Relaxed point defects in Ni4Pt7 (P-1)

Each is one defect in a periodic cell, named by the atoms that it adds and removes. Nearby atoms may have rearranged, and its site needn't be the most stable one. Unless it was free, the lattice is the bulk crystal's, which may come from another functional.

One interstitial H atom (HNi16Pt28, net moment 24.3 μB), relaxed in r2SCAN with the lattice free:
45
Lattice="3.8544 3.8691 7.1577 9.2635 -0.0224 0.0068 -1.4991 9.299 0.031" pbc="T T T"
Pt 4.688 0.04 0.047
Pt 2.36 1.229 0.649
Pt 7.022 1.231 0.66
Pt 1.606 5.864 0.677
Pt 6.248 5.865 0.667
Ni 4.676 2.39 1.32
Ni 9.309 2.374 1.314
Ni 3.923 7.013 1.331
Ni 8.55 7.012 1.337
Pt 2.356 3.59 1.97
Pt 6.986 3.583 1.968
Pt 1.603 8.234 1.996
Pt 6.236 8.228 1.988
Ni 4.679 4.789 2.606
Ni 9.309 4.783 2.604
Ni 3.933 9.442 2.636
Ni 8.561 9.421 2.628
Pt 2.411 5.947 3.254
Pt 7.036 5.943 3.254
Pt 1.66 10.595 3.264
Pt 6.3 10.583 3.273
Pt 10.025 2.544 3.888
Pt 5.369 2.561 3.882
Pt 4.622 7.208 3.902
Pt 9.251 7.189 3.916
Ni 3.105 3.717 4.538
Ni 7.754 3.741 4.455
Ni 2.353 8.363 4.552
Ni 6.985 8.351 4.555
Pt 5.41 4.919 5.172
Pt 10.07 4.907 5.18
Pt 9.325 9.548 5.192
Pt 4.672 9.56 5.184
Ni 3.107 6.136 5.833
Ni 7.736 6.133 5.836
Ni 7.019 10.674 5.826
Ni 2.346 10.773 5.844
H 6.309 12.207 5.972
Pt 5.411 7.282 6.492
Pt 10.046 7.269 6.501
Pt 4.596 11.91 6.531
Pt 9.293 11.917 6.518
Pt 3.866 3.877 7.145
Pt 3.124 8.519 7.15
Pt 7.759 8.504 7.163
